Crystal record: TiPt6Si4 (P-6m2)

TiPt6Si4 was derived from ZrNi6Si4 (P-6m2; itself a constructed crystal) by replacing Ni by Pt, then replacing Zr by Ti.

Method
We optimised the atoms and lattice with plane-wave r2SCAN in our DFT code, keeping the symmetry. For comparison we relaxed it with the hybrid HSE06 (our DFT code) and PBEsol (our DFT code).

Computing times, on virtual CPUs of a shared AMD EPYC server
Method | k-points | One run
r2SCAN (our DFT code) | 5×5×8 | 56 s on 1 CPU
PBEsol (our DFT code) | 5×5×8 | 35 s on 1 CPU
r2SCAN+SOC (our DFT code) | 5×5×8 | 60 s on 2 CPUs
mBEEF (VASP) | 5×5×8 | not given
HSE06 (our DFT code) | 5×5×8 | 64 s on 6 CPUs
One run is the wall time to compute the 11-atom cell from scratch, at fixed geometry with those k-points, plus any analysis of its bands, orbitals and charges, which differs between methods.

HSE06 tends to make a metal's bands too wide and its moments too large, so a GGA is often nearer to measurement. The density of states is a broadened average over interpolated bands, and can be 20% or more from the value at the Fermi level itself.

Structure
The crystal is hexagonal (P-6m2). Its primitive cell in extended XYZ format, in Å:
11
Lattice="7.2068 0 0 -3.6034 6.2412 0 0 0 3.6729" pbc="T T T"
Si 0 4.161 0
Si 5.172 1.175 1.836
Si 2.035 1.175 1.836
Si 3.603 3.891 1.836
Pt 2.157 2.916 0
Pt 5.05 2.916 0
Pt 3.603 0.41 0
Pt -1.628 5.101 1.836
Pt 1.628 5.101 1.836
Pt 0 2.281 1.836
Ti 0 0 0

Properties
Property | Method and value
Formation energy (eV/atom) | r2SCAN gives −0.719, HSE06 gives −0.843, PBEsol gives −0.728
Volume per atom (Å³) | r2SCAN gives 15.02, HSE06 gives 14.89, PBEsol gives 14.83
Bulk modulus (GPa) | PBEsol gives 223
Density of states within 0.4 eV of E_F (states/eV per atom) | r2SCAN gives 0.43, HSE06 gives 0.28, PBEsol gives 0.50
Shear modulus (GPa) | PBEsol gives 49
Debye temperature from elasticity (K) | PBEsol gives 260

It has no band gap in r2SCAN, and the states at the Fermi level are mainly Ti d and Pt d. It has none in HSE06 either.

Stability
At 0 K, r2SCAN finds no imaginary vibration at the zone centre.